Relaxed point defects in Cu4ZnP10 (R3m)

Each is one defect in a periodic cell, named by the atoms that it adds and removes. Nearby atoms may have rearranged, and its site needn't be the most stable one. Unless it was free, the lattice is the bulk crystal's, which may come from another functional.

One interstitial P atom (Cu16P41Zn4, charge +3), loosely relaxed in r2SCAN:
61
Lattice="0 8.4841 6.0131 7.3475 -4.2421 6.0131 7.3475 4.2421 -6.0131" pbc="T T T"
Cu 5.715 3.286 -2.147
Cu 7.35 6.114 -2.144
Cu 8.739 3.321 -2.031
P 11.042 0.102 -0.028
P 12.668 3.107 0.025
P 5.381 3.164 0.04
Cu 10.949 6.345 0.032
P 7.303 6.461 0.042
P 9.024 9.468 0.028
Cu 7.344 12.67 0.004
P 3.688 0.135 0.065
P 1.899 3.09 0.07
P 5.544 9.431 0.1
P 9.162 3.112 0.17
P 1.842 1.03 0.82
P 9.23 0.985 0.779
P 12.857 1.045 0.759
P 5.546 1.114 0.797
P 3.619 4.198 0.81
P 10.964 4.199 0.814
P 5.481 7.359 0.846
P 9.117 7.421 0.798
P 7.288 10.532 0.838
Zn 7.207 4.319 0.926
Cu 8.587 3.168 2.686
P 12.858 1.048 2.947
P 1.857 1.045 3.003
P 9.339 0.971 2.963
P 10.856 4.113 3.007
P 3.631 4.176 2.995
P 5.53 7.255 3.05
P 9.094 7.411 2.98
P 7.247 10.446 3.014
P 5.455 1.188 3.062
P 11.094 2.026 3.722
P 3.585 2.113 3.771
P 6.71 2.95 3.792
Cu 5.66 4.992 3.752
Cu 9.128 5.333 3.786
Cu 10.984 8.217 3.809
P 7.31 8.38 3.759
Cu 8.85 -0.953 3.917
Cu 5.826 -0.843 3.899
Cu 2.013 5.412 3.854
Cu 12.445 5.414 3.937
Cu 3.634 8.073 3.881
P 7.215 2.299 5.923
Cu 10.988 2.079 6.004
P 9.013 5.259 6.016
Cu 7.336 8.448 6.041
P 5.578 5.256 6.054
Zn 7.288 -0.016 6.431
Zn 3.611 6.366 6.582
Zn 10.97 6.353 6.604
P 9.144 3.187 6.702
P 5.423 3.206 6.836
P 7.305 6.326 6.856
P 9.061 3.146 8.917
P 5.521 3.161 9.005
P 7.292 6.249 9.024
P 7.318 4.174 9.73

One interstitial P atom (Cu16P41Zn4, charge -1), loosely relaxed in r2SCAN:
61
Lattice="0 8.4841 6.0131 7.3475 -4.2421 6.0131 7.3475 4.2421 -6.0131" pbc="T T T"
Cu 5.653 3.245 -2.302
Cu 7.363 6.221 -2.305
Cu 9.006 3.285 -2.249
P 5.402 3.129 -0.102
P 9.276 3.13 -0.055
P 7.339 6.489 -0.104
P 3.697 0.111 0.022
P 10.999 0.114 -0.02
P 1.938 3.129 0.001
P 12.749 3.144 -0.022
P 5.61 9.485 0.002
P 9.098 9.47 0.025
P 5.535 1.106 0.742
P 12.838 1.073 0.72
Zn 7.323 4.262 0.737
P 9.163 7.377 0.737
P 1.883 1.076 0.78
P 9.208 1.091 0.767
P 3.694 4.207 0.761
P 11.008 4.208 0.767
P 5.546 7.421 0.755
P 7.357 10.564 0.78
P 12.825 1.082 2.913
P 5.543 1.203 2.948
P 9.079 7.325 2.944
P 1.914 1.099 2.958
P 9.246 1.088 2.966
P 3.605 4.219 2.957
P 11.035 4.179 2.965
P 7.201 4.332 2.99
P 5.507 7.491 2.951
P 7.356 10.517 2.959
P 11.045 2.11 3.682
P 3.716 2.155 3.691
Cu 9.149 5.175 3.75
P 7.343 8.428 3.697
Cu 9.022 -0.954 3.812
Cu 5.769 -0.857 3.802
Cu 7.438 2.22 3.75
Cu 1.992 5.413 3.836
Cu 5.418 5.354 3.753
Cu 12.689 5.394 3.812
Cu 10.974 8.159 3.803
Cu 3.664 8.287 3.833
Cu 3.701 2.113 5.986
Cu 11.029 2.112 5.981
P 7.369 2.23 6.038
P 9.104 5.23 6.039
Cu 7.365 8.467 5.992
P 5.59 5.258 6.052
Zn 7.348 0.002 6.709
Zn 3.674 6.363 6.718
Zn 11.023 6.362 6.71
P 5.547 3.196 6.805
P 9.192 3.177 6.82
P 7.356 6.325 6.805
P 5.555 3.199 8.985
P 9.128 3.217 9.012
P 7.358 6.32 8.985
P 7.339 4.249 9.711
Cu 7.358 4.24 12.003

One interstitial P atom (Cu16P41Zn4, charge -3), loosely relaxed in r2SCAN:
61
Lattice="0 8.4841 6.0131 7.3475 -4.2421 6.0131 7.3475 4.2421 -6.0131" pbc="T T T"
Cu 5.134 3.011 -2.44
Cu 7.304 6.767 -2.437
Cu 8.863 3.369 -2.182
P 3.662 0.229 -0.116
P 5.362 3.135 -0.114
P 7.31 6.515 -0.109
P 8.979 9.441 -0.109
P 9.335 3.096 -0.011
P 11.054 -0.017 0.056
P 12.893 3.165 0.058
Zn 7.336 4.248 0.41
P 1.851 1.125 0.747
P 5.494 1.102 0.741
P 3.624 4.199 0.721
P 9.138 7.416 0.743
P 5.524 7.491 0.73
P 9.257 1.038 0.773
P 12.84 1.072 0.766
P 11.079 4.191 0.773
P 7.297 10.561 0.751
P 5.463 1.132 2.935
P 3.569 4.16 2.93
P 9.104 7.432 2.935
P 5.526 7.565 2.94
P 9.291 0.987 2.971
P 12.863 1.055 2.976
P 1.757 1.155 2.954
P 11.137 4.186 2.971
P 7.226 10.629 2.957
P 3.417 6.481 3.454
Cu 9.603 -1.285 3.599
Cu 1.29 4.891 3.594
Cu 13.265 5.047 3.6
Cu 3.741 9.157 3.583
P 3.613 2.056 3.685
P 11.062 2.097 3.663
P 7.377 8.569 3.681
Cu 5.476 5.345 3.774
Cu 5.906 -0.846 3.881
Cu 7.393 1.738 3.857
Cu 9.537 5.455 3.853
Cu 11.039 8.033 3.88
P 9.188 -1.062 5.965
Cu 3.67 2.104 5.989
Cu 11.019 2.126 5.969
P 5.688 5.199 6.003
P 9.216 5.32 6.045
P 12.86 5.3 5.967
Zn 3.644 6.379 6.008
Cu 7.362 8.497 5.987
P 7.357 2.088 6.052
P 9.145 3.212 6.682
P 5.574 3.153 6.782
P 7.4 6.325 6.782
Zn 7.382 -0.038 7.496
Zn 11.069 6.355 7.493
P 9.047 3.31 8.875
P 5.587 3.077 8.977
P 7.468 6.352 8.977
P 7.284 4.278 9.716
Cu 7.346 4.243 12

One interstitial P atom (Cu16P41Zn4, charge +2, atomic moments summing to 0.6 μB), loosely relaxed in r2SCAN:
61
Lattice="0 8.4841 6.0131 7.3475 -4.2421 6.0131 7.3475 4.2421 -6.0131" pbc="T T T"
Cu 7.391 6.088 -2.165
Cu 5.692 3.306 -2.147
Cu 8.768 3.283 -2.031
P 3.692 0.136 0.049
P 11.057 0.105 -0.05
P 12.663 3.111 0.025
P 5.373 3.175 0.045
Cu 10.946 6.355 0.032
P 7.315 6.451 0.021
P 9.01 9.478 0.034
Cu 7.349 12.662 0.005
P 1.899 3.081 0.055
P 5.537 9.427 0.097
P 9.175 3.097 0.17
P 1.847 1.024 0.821
P 9.248 0.971 0.776
P 12.867 1.048 0.755
P 5.545 1.124 0.8
P 3.602 4.203 0.817
P 10.962 4.208 0.819
P 5.499 7.361 0.842
P 9.11 7.427 0.802
Zn 7.216 4.314 0.938
P 7.273 10.53 0.851
Cu 8.575 3.138 2.687
P 12.873 1.075 2.945
P 9.368 0.939 2.951
P 1.897 0.99 3.003
P 10.842 4.106 3.015
P 3.583 4.18 3
P 5.557 7.231 3.039
P 9.102 7.42 2.986
P 7.228 10.459 3.033
P 5.462 1.219 3.07
P 11.095 2.017 3.724
P 7.301 8.387 3.747
P 3.576 2.121 3.768
P 6.694 2.985 3.8
Cu 5.599 5.006 3.783
Cu 9.103 5.327 3.775
Cu 11.016 8.199 3.785
Cu 8.88 -0.987 3.892
Cu 5.809 -0.828 3.895
Cu 1.989 5.43 3.861
Cu 12.436 5.399 3.934
Cu 3.671 8.085 3.873
P 7.219 2.305 5.917
Cu 10.99 2.089 6.011
P 8.997 5.269 6.011
Cu 7.336 8.456 6.038
P 5.545 5.265 6.083
Zn 7.288 -0.016 6.417
Zn 3.591 6.375 6.619
Zn 10.963 6.356 6.598
P 9.14 3.2 6.711
P 5.427 3.207 6.841
P 7.283 6.334 6.859
P 9.089 3.176 8.933
P 5.557 3.12 9.002
P 7.276 6.256 9.028
P 7.324 4.18 9.729

One interstitial P atom (Cu16P41Zn4, charge -2, atomic moments summing to 0.6 μB), loosely relaxed in r2SCAN:
61
Lattice="0 8.4841 6.0131 7.3475 -4.2421 6.0131 7.3475 4.2421 -6.0131" pbc="T T T"
P 5.543 5.276 -3.064
Cu 5.204 3.032 -2.45
Cu 7.293 6.724 -2.433
Cu 8.877 3.357 -2.198
P 3.689 0.221 -0.12
P 5.368 3.138 -0.122
P 7.305 6.47 -0.082
P 11.084 0.005 0.016
P 9.333 3.09 -0.028
P 9.007 9.355 -0.011
Zn 7.339 4.214 0.445
P 1.874 1.116 0.738
P 5.511 1.12 0.742
P 12.872 1.068 0.733
P 3.59 4.202 0.674
P 5.535 7.483 0.749
P 7.3 10.544 0.719
P 9.282 1.035 0.751
P 11.089 4.166 0.758
P 9.144 7.313 0.799
P 1.774 1.143 2.945
P 5.503 1.192 2.945
P 3.533 4.14 2.887
P 7.271 10.591 2.927
P 9.32 0.977 2.951
P 11.177 4.17 2.952
P 9.143 7.413 2.964
P 5.488 7.644 2.951
Cu 3.8 9.249 3.548
Cu 9.543 -1.271 3.584
P 11.091 2.085 3.647
Cu 13.317 4.994 3.586
P 3.625 2.061 3.683
Cu 1.249 4.576 3.686
P 7.367 8.523 3.664
Cu 9.57 5.425 3.807
Cu 4.947 5.646 3.845
Cu 11.127 8.019 3.847
Cu 5.892 -0.82 3.858
Cu 7.452 1.726 3.899
P 2.689 6.308 3.881
P 9.164 -1.085 5.932
Cu 11.046 2.128 5.949
P 12.871 5.279 5.939
P 5.557 -1.078 6.05
Cu 3.697 2.078 5.988
P 5.64 5.206 5.976
P 9.216 5.368 5.978
Cu 7.364 8.51 5.966
P 7.425 2.103 6.106
Zn 3.644 6.396 6.279
P 9.223 3.283 6.655
P 7.373 6.334 6.713
P 5.601 3.144 6.753
Zn 11.089 6.434 7.431
Zn 7.352 -0.099 7.487
P 9.364 3.762 8.82
P 7.417 6.368 8.91
P 5.692 3.042 8.951
P 7.366 4.288 9.667
Cu 7.386 4.231 11.968

Cu in place of one P atom (Cu17P39Zn4, charge +2), loosely relaxed in r2SCAN:
60
Lattice="0 8.4841 6.0131 7.3475 -4.2421 6.0131 7.3475 4.2421 -6.0131" pbc="T T T"
Cu 5.691 3.283 -2.211
Cu 8.936 3.324 -2.232
Cu 7.388 6.211 -2.205
Cu 6.432 8.992 -0.489
P 3.683 0.152 -0.018
P 1.92 3.139 -0.034
P 5.391 3.102 -0.024
P 9.3 3.121 -0.036
P 12.754 3.089 -0.03
Cu 3.692 6.332 -0.015
P 7.368 6.521 -0.008
P 9.071 9.454 -0.01
P 11.062 0.055 0.066
Zn 7.347 4.227 0.488
P 9.249 1.087 0.747
P 5.539 1.049 0.754
P 1.876 1.088 0.769
P 12.884 1.055 0.779
P 3.676 4.197 0.766
P 11.042 4.196 0.759
P 5.525 7.393 0.789
P 9.227 7.402 0.783
P 7.375 10.595 0.768
P 1.902 1.134 2.946
P 5.497 1.075 2.939
P 9.304 1.056 2.945
P 3.656 4.156 2.942
P 5.55 7.53 2.936
P 7.284 10.523 2.922
P 12.875 1.091 2.965
P 10.958 4.095 2.962
P 9.164 7.434 2.972
Cu 12.612 5.45 3.425
Cu 9.142 -1.03 3.705
P 3.727 2.096 3.695
P 11.082 2.056 3.713
P 7.392 8.465 3.692
Cu 5.814 -0.948 3.806
Cu 7.406 1.817 3.809
Cu 2.004 5.349 3.805
Cu 5.269 5.453 3.789
Cu 3.671 8.279 3.809
Cu 9.493 5.442 3.893
Cu 11.051 8.153 3.894
Cu 3.718 2.101 5.99
P 7.378 2.267 5.986
P 5.622 5.243 5.984
Cu 0.037 8.485 5.999
Cu 7.396 8.458 5.991
P 9.163 5.242 6.077
Zn 3.688 6.382 6.514
Zn 7.323 0.019 6.561
P 5.563 3.196 6.776
P 9.205 3.166 6.794
P 7.363 6.296 6.761
Zn 10.209 6.833 7.49
P 9.164 3.154 8.978
P 5.606 3.32 8.977
P 7.42 6.267 8.958
P 7.436 4.228 9.728

Cu in place of one P atom (Cu17P39Zn4, charge -2), loosely relaxed in r2SCAN:
60
Lattice="0 8.4841 6.0131 7.3475 -4.2421 6.0131 7.3475 4.2421 -6.0131" pbc="T T T"
Cu 7.312 6.913 -2.388
Cu 5.74 3.38 -2.175
Cu 8.923 3.372 -2.221
Cu 6.773 8.835 -0.587
P 9.389 3.062 -0.058
P 7.407 6.371 -0.07
Cu 14.658 0.022 -0.018
P 3.642 0.132 -0.028
P 11.122 0.092 0.005
P 1.856 3.15 0.026
P 5.36 3.119 0.009
P 8.924 9.486 -0.041
P 12.886 3.248 0.093
Zn 7.414 4.121 0.442
P 9.282 1.024 0.746
P 5.594 7.334 0.654
P 9.204 7.424 0.747
P 1.833 1.079 0.788
P 5.485 1.054 0.77
P 12.876 1.175 0.78
P 3.617 4.198 0.805
P 11.051 4.229 0.798
P 6.83 10.666 0.825
P 5.513 7.521 2.848
P 9.246 1.108 2.938
P 7.316 10.57 2.947
P 5.414 1.134 2.969
P 1.747 1.213 2.989
P 12.892 1.199 2.99
P 11.106 4.214 2.997
P 3.429 4.251 3.008
P 9.111 7.446 2.952
Cu 13.289 5.03 3.176
Cu 1.268 5.039 3.613
P 11.037 2.126 3.69
P 3.61 2.162 3.692
P 7.315 8.485 3.668
Cu 5.08 5.534 3.832
Cu 11.058 8.103 3.845
Cu 3.625 8.174 3.794
Cu 5.777 -0.863 3.895
Cu 8.868 -0.89 3.853
Cu 7.351 1.82 3.854
Cu 9.58 5.505 3.954
Cu 3.705 2.125 5.983
Cu 11.014 2.086 5.985
P 5.702 5.206 5.954
Cu 7.365 8.471 5.988
P 7.416 2.148 6.055
P 9.331 5.295 6.168
Zn 3.657 6.314 6.37
P 5.597 3.161 6.764
P 9.206 3.188 6.812
P 7.441 6.31 6.796
Zn 11.577 6.377 6.941
Zn 7.485 -0.03 7.379
P 5.591 3.1 8.966
P 9.077 3.061 9.014
P 7.294 6.283 8.985
P 7.345 4.206 9.712

Zn in place of one Cu atom (Cu15P40Zn5, charge -1), loosely relaxed in r2SCAN:
60
Lattice="0 8.4841 6.0131 7.3475 -4.2421 6.0131 7.3475 4.2421 -6.0131" pbc="T T T"
Cu 7.371 6.855 -2.448
Cu 5.798 3.381 -2.184
Cu 8.898 3.386 -2.177
P 7.353 6.531 -0.136
P 9.04 9.451 -0.137
P 3.651 0.139 0.001
P 11.051 0.148 0.005
P 5.378 3.128 -0.001
P 9.333 3.13 -0.002
P 5.635 9.469 -0.026
P 1.85 3.171 0.056
P 12.892 3.181 0.071
Zn 7.356 4.28 0.437
P 9.18 7.423 0.722
P 1.838 1.1 0.79
P 5.5 1.065 0.766
P 9.223 1.081 0.783
P 12.89 1.095 0.775
P 3.639 4.217 0.791
P 11.08 4.208 0.775
P 5.546 7.422 0.762
P 7.364 10.57 0.76
P 5.561 7.452 2.95
P 9.128 7.453 2.925
P 7.347 10.541 2.948
P 5.424 1.107 2.963
P 9.254 1.114 2.97
P 1.781 1.194 2.989
P 12.923 1.195 2.981
P 3.526 4.219 2.989
P 11.093 4.192 2.972
Zn 13.423 4.973 3.54
Cu 1.414 5.029 3.565
P 3.634 2.141 3.696
P 11.065 2.121 3.695
P 7.354 8.476 3.689
Cu 5.187 5.443 3.835
Cu 9.48 5.448 3.835
Cu 3.639 8.132 3.831
Cu 11.039 8.152 3.837
Cu 5.795 -0.898 3.875
Cu 8.887 -0.891 3.871
Cu 7.343 1.79 3.876
Cu 3.693 2.108 5.988
Cu 11.034 2.112 5.986
P 5.628 5.196 6.009
P 9.069 5.198 6.015
Cu 7.359 8.474 5.995
P 7.36 2.09 6.084
Zn 3.643 6.333 6.448
Zn 11.022 6.359 6.508
P 5.566 3.146 6.789
P 9.167 3.132 6.789
P 7.348 6.314 6.795
Zn 7.428 -0.048 7.411
P 5.584 3.14 8.986
P 9.096 3.053 8.995
P 7.338 6.27 8.982
P 7.365 4.199 9.707
Cu 7.36 4.231 11.998

Zn in place of one P atom (Cu16P39Zn5, charge +1), loosely relaxed in r2SCAN:
60
Lattice="0 8.4841 6.0131 7.3475 -4.2421 6.0131 7.3475 4.2421 -6.0131" pbc="T T T"
P 5.605 5.46 -2.992
Cu 7.33 6.969 -2.401
Cu 5.77 3.392 -2.179
Cu 8.86 3.433 -2.225
Zn 6.612 8.913 -0.791
P 9.372 3.108 -0.075
P 7.408 6.474 -0.064
P 9.12 9.443 -0.068
P 3.669 0.149 0.002
P 5.383 3.116 0.001
P 1.863 3.17 -0.039
Cu 3.686 6.337 -0.035
P 11.103 0.049 0.107
P 12.891 3.158 0.066
Zn 7.393 4.188 0.42
P 9.272 1.087 0.736
P 1.852 1.115 0.766
P 5.524 1.056 0.774
P 12.917 1.095 0.822
P 3.638 4.205 0.767
P 11.085 4.204 0.76
P 5.554 7.347 0.756
P 9.239 7.397 0.778
P 7.435 10.608 0.758
P 9.303 1.113 2.934
P 5.533 7.532 2.902
P 7.27 10.538 2.904
P 5.434 1.108 2.964
P 1.736 1.27 2.958
P 3.446 4.236 2.958
P 11.089 4.211 2.955
Cu 13.264 5.066 3.007
P 1.75 7.273 3.02
P 9.158 7.443 2.978
Cu 1.303 5.023 3.608
Cu 9.02 -0.967 3.709
P 3.641 2.147 3.697
P 11.092 2.135 3.696
P 7.381 8.469 3.688
Cu 5.131 5.47 3.796
Cu 3.626 8.161 3.836
Cu 5.851 -0.899 3.874
Cu 7.384 1.745 3.872
Cu 9.578 5.479 3.945
Cu 11.072 8.057 3.939
P 5.674 5.182 5.943
Cu 3.715 2.098 5.979
Cu 0.026 8.491 5.985
Cu 7.391 8.465 5.996
P 7.392 2.113 6.075
P 9.182 5.216 6.127
Zn 3.747 6.356 6.432
P 5.577 3.146 6.766
P 9.194 3.118 6.833
P 7.368 6.285 6.752
Zn 7.482 -0.073 7.301
Zn 10.181 6.855 7.553
P 5.579 3.136 8.961
P 7.353 6.235 8.951
P 7.37 4.176 9.715

Zn in place of one P atom (Cu16P39Zn5, charge +3), loosely relaxed in r2SCAN:
60
Lattice="0 8.4841 6.0131 7.3475 -4.2421 6.0131 7.3475 4.2421 -6.0131" pbc="T T T"
Cu 5.699 3.293 -2.21
Cu 8.962 3.309 -2.221
Cu 7.421 6.152 -2.19
Zn 5.862 9.348 -0.443
Cu 0.072 0.016 -0.018
P 3.704 0.146 -0.028
P 1.931 3.131 -0.043
P 5.402 3.085 -0.027
P 9.285 3.101 -0.023
P 12.765 3.079 -0.027
Cu 3.701 6.302 -0.016
P 7.401 6.482 -0.003
P 9.107 9.442 -0.006
P 11.083 0.05 0.072
Zn 7.339 4.215 0.53
P 9.261 1.066 0.749
P 11.042 4.181 0.743
P 5.554 1.037 0.754
P 12.908 1.048 0.779
P 1.91 1.089 0.769
P 3.69 4.172 0.768
P 5.551 7.319 0.784
P 9.23 7.399 0.782
P 7.462 10.63 0.785
P 9.324 1.039 2.945
P 1.927 1.119 2.936
P 5.529 1.055 2.939
P 3.672 4.142 2.935
P 10.868 4.058 2.939
P 5.551 7.532 2.924
P 7.278 10.523 2.926
P 12.899 1.098 2.96
P 9.176 7.433 2.969
Cu 12.387 5.575 3.333
Cu 9.153 -1.039 3.708
P 11.102 2.038 3.716
P 3.765 2.073 3.696
P 7.413 8.45 3.694
Cu 5.823 -0.968 3.809
Cu 7.431 1.811 3.808
Cu 2.06 5.351 3.821
Cu 5.292 5.437 3.791
Cu 3.676 8.273 3.802
Cu 9.466 5.442 3.894
Cu 11.043 8.176 3.896
Cu 3.728 2.094 5.99
P 7.392 2.261 5.984
P 5.63 5.258 5.99
Cu 7.407 8.448 5.991
P 9.174 5.231 6.084
Zn 7.341 0.01 6.543
Zn 3.692 6.387 6.538
P 5.577 3.199 6.759
P 9.222 3.152 6.792
P 7.38 6.292 6.766
Zn 10.179 6.852 7.512
P 9.178 3.135 8.972
P 5.595 3.407 8.955
P 7.436 6.26 8.962
P 7.462 4.218 9.726

Zn in place of one P atom (Cu16P39Zn5, charge -1), loosely relaxed in r2SCAN:
60
Lattice="0 8.4841 6.0131 7.3475 -4.2421 6.0131 7.3475 4.2421 -6.0131" pbc="T T T"
P 5.524 5.317 -2.979
Cu 5.081 2.994 -2.409
Cu 7.293 6.936 -2.393
Cu 8.812 3.404 -2.198
Zn 6.593 8.926 -0.785
P 3.664 0.176 -0.094
P 9.369 3.039 -0.059
P 5.356 3.106 -0.094
P 1.885 3.157 -0.035
P 7.386 6.461 -0.041
P 9.123 9.47 -0.041
P 11.098 -0.056 0.124
P 12.894 3.148 0.072
Zn 7.38 4.146 0.376
P 9.282 1.006 0.771
P 1.866 1.107 0.781
P 5.499 1.07 0.759
P 12.866 1.069 0.82
P 3.651 4.2 0.779
P 11.076 4.183 0.76
P 5.53 7.359 0.768
P 9.218 7.409 0.786
P 7.417 10.626 0.77
P 5.423 7.609 2.923
P 7.144 10.592 2.925
P 9.267 1.014 2.978
P 5.43 1.112 2.956
P 1.727 1.244 2.974
P 11.085 4.196 2.955
P 3.465 4.252 2.972
Cu 13.277 5.061 3.018
P 1.835 7.41 3.034
P 9.122 7.464 2.983
Cu 1.32 5.07 3.617
Cu 3.626 8.952 3.604
Cu 9.446 -1.215 3.716
P 3.639 2.146 3.694
P 11.052 2.098 3.684
P 7.326 8.499 3.684
Cu 5.137 5.517 3.817
Cu 5.868 -0.874 3.886
Cu 7.37 1.726 3.886
Cu 9.583 5.495 3.939
Cu 11.059 8.045 3.94
Cu 7.361 -4.213 5.982
Cu 3.707 2.1 5.985
Cu 11.008 2.101 5.979
P 5.733 5.216 5.956
Cu 7.37 8.477 5.992
P 7.4 2.116 6.085
P 9.273 5.271 6.136
Zn 3.783 6.387 6.386
P 5.586 3.164 6.769
P 9.186 3.178 6.833
P 7.447 6.314 6.783
Zn 7.498 -0.08 7.304
Zn 10.754 6.522 7.801
P 5.586 3.152 8.964
P 7.425 6.314 8.99
P 7.386 4.228 9.699

P in place of one Cu atom (Cu15P41Zn4, charge +2), loosely relaxed in r2SCAN:
60
Lattice="0 8.4841 6.0131 7.3475 -4.2421 6.0131 7.3475 4.2421 -6.0131" pbc="T T T"
Cu 7.354 6.362 -2.275
Cu 5.72 3.343 -2.189
Cu 8.888 3.352 -2.175
P 7.37 6.501 -0.052
P 5.599 9.493 -0.067
P 9.079 9.454 -0.052
P 3.671 0.129 -0.001
P 11.026 0.16 0.03
P 1.952 3.117 -0.007
P 5.398 3.116 -0.003
P 9.319 3.149 0.026
P 12.806 3.128 0.015
Cu 3.678 6.343 -0.019
Zn 7.345 4.244 0.518
P 5.541 7.399 0.723
P 7.385 10.588 0.724
P 1.864 1.081 0.782
P 5.5 1.066 0.77
P 9.205 1.105 0.802
P 12.872 1.073 0.774
P 3.673 4.208 0.782
P 11.09 4.237 0.774
P 9.188 7.42 0.758
P 5.521 7.509 2.928
P 9.087 7.479 2.938
P 7.281 10.554 2.928
P 1.853 1.14 2.965
P 5.435 1.103 2.958
P 12.855 1.141 2.962
P 9.222 1.178 2.982
P 3.619 4.189 2.965
P 11.034 4.253 3.028
P 12.86 7.406 3.024
P 13.19 5.111 3.614
P 3.658 2.131 3.691
P 11.076 2.126 3.722
Cu 1.847 5.297 3.739
P 7.312 8.505 3.684
Cu 5.699 -0.919 3.829
Cu 8.873 -0.882 3.829
Cu 7.317 1.887 3.832
Cu 5.217 5.476 3.841
Cu 3.639 8.22 3.826
Cu 9.442 5.509 3.882
Cu 10.974 8.152 3.879
Cu 3.68 2.114 5.978
P 7.366 2.196 6.03
P 5.608 5.203 6.043
P 9.049 5.217 6.046
Cu 0.018 8.49 5.999
Cu 7.348 8.485 5.994
Zn 3.671 6.364 6.534
Zn 10.962 6.397 6.5
Zn 7.398 -0.028 6.74
P 5.544 3.123 6.784
P 9.184 3.161 6.787
P 7.321 6.324 6.815
P 9.113 3.143 8.976
P 7.267 6.268 8.996
P 7.372 4.19 9.741

P in place of one Zn atom (Cu16P41Zn3, charge +1), loosely relaxed in r2SCAN:
60
Lattice="0 8.4841 6.0131 7.3475 -4.2421 6.0131 7.3475 4.2421 -6.0131" pbc="T T T"
Cu 5.887 3.407 -2.092
Cu 8.75 3.43 -2.061
Cu 7.341 5.926 -2.091
P 3.718 0.177 -0.02
P 10.971 0.19 -0.013
P 2.031 3.113 -0.015
P 12.667 3.128 -0.016
Cu 3.683 6.356 -0.014
P 5.666 9.409 -0.016
P 9.053 9.417 -0.021
P 5.595 3.224 0.118
P 9.087 3.237 0.142
P 7.352 6.267 0.12
P 1.888 1.076 0.783
P 5.572 1.096 0.8
P 9.136 1.104 0.834
P 12.831 1.076 0.765
P 3.737 4.248 0.825
P 10.959 4.261 0.835
P 5.535 7.363 0.823
P 9.185 7.351 0.799
P 7.359 10.551 0.782
P 7.346 4.239 1.581
P 1.926 1.125 2.971
P 12.747 1.127 2.965
P 5.565 1.199 2.996
P 9.115 1.207 3.024
P 3.802 4.214 3.008
P 10.86 4.23 3.024
P 5.598 7.326 3.006
P 9.09 7.307 2.995
P 7.334 10.492 2.971
Cu 7.344 2.639 3.513
Cu 5.953 5.046 3.509
Cu 8.733 5.047 3.514
P 3.717 2.138 3.706
P 10.975 2.149 3.717
P 7.353 8.436 3.707
Cu 5.79 -0.867 3.823
Cu 8.879 -0.863 3.837
Cu 2.138 5.453 3.818
Cu 12.536 5.469 3.836
Cu 3.694 8.145 3.819
Cu 10.991 8.146 3.824
P 7.351 2.289 5.847
P 9.039 5.213 5.846
P 5.676 5.206 5.857
Cu 3.691 2.12 5.987
Cu 7.355 8.468 5.988
Zn 7.356 0.02 6.385
Zn 3.709 6.341 6.384
Zn 11.007 6.342 6.384
P 5.549 3.195 6.734
P 9.171 3.187 6.714
P 7.354 6.322 6.735
P 5.559 3.23 8.933
P 9.125 3.215 8.918
P 7.332 6.295 8.934
P 7.352 4.238 9.682
Cu 7.352 4.239 11.998

P in place of one Zn atom (Cu16P41Zn3, charge -1), loosely relaxed in r2SCAN:
60
Lattice="0 8.4841 6.0131 7.3475 -4.2421 6.0131 7.3475 4.2421 -6.0131" pbc="T T T"
Cu 9.009 3.282 -2.276
Cu 5.907 3.411 -2.026
Cu 7.344 5.906 -2.027
P 2.039 3.079 -0.111
P 9.364 3.074 -0.141
P 5.701 9.417 -0.116
Cu 7.363 0.031 -0.02
P 11.074 0.071 0.031
P 3.738 0.189 0.008
P 12.823 3.101 0.033
Cu 10.997 6.326 -0.02
P 9.048 9.392 0.005
P 5.594 3.344 0.199
P 7.252 6.208 0.198
P 9.269 1.086 0.713
P 11.037 4.148 0.717
P 12.898 1.037 0.807
P 1.882 1.072 0.771
P 5.584 1.157 0.838
P 3.658 4.247 0.782
P 9.139 7.311 0.841
P 5.503 7.434 0.786
P 7.358 10.56 0.767
P 6.853 4.527 1.642
P 9.213 1.127 2.909
P 10.969 4.179 2.912
P 1.885 1.105 2.969
P 5.47 1.145 3.015
P 12.787 1.1 3.001
P 3.563 4.22 2.97
P 9.093 7.413 3.019
P 5.478 7.529 2.975
P 7.333 10.539 2.966
Cu 5.512 5.302 3.436
Cu 8.947 -0.934 3.73
Cu 7.377 2.044 3.725
P 10.996 2.132 3.681
P 3.648 2.156 3.7
Cu 9.267 5.314 3.746
Cu 12.615 5.449 3.729
P 7.308 8.489 3.701
Cu 5.715 -0.908 3.833
Cu 1.961 5.437 3.832
Cu 10.993 8.232 3.831
Cu 3.621 8.303 3.836
P 5.691 5.198 5.784
Cu 10.992 2.14 5.988
P 7.362 2.255 5.959
P 9.085 5.225 5.971
Cu 0.027 8.469 5.982
Zn 3.726 6.331 6.407
Zn 7.443 -0.006 6.5
Zn 11.084 6.287 6.502
P 5.526 3.199 6.715
P 7.342 6.334 6.72
P 9.158 3.196 6.788
P 5.517 3.264 8.91
P 7.278 6.317 8.915
P 9.094 3.233 8.988
P 7.305 4.265 9.69
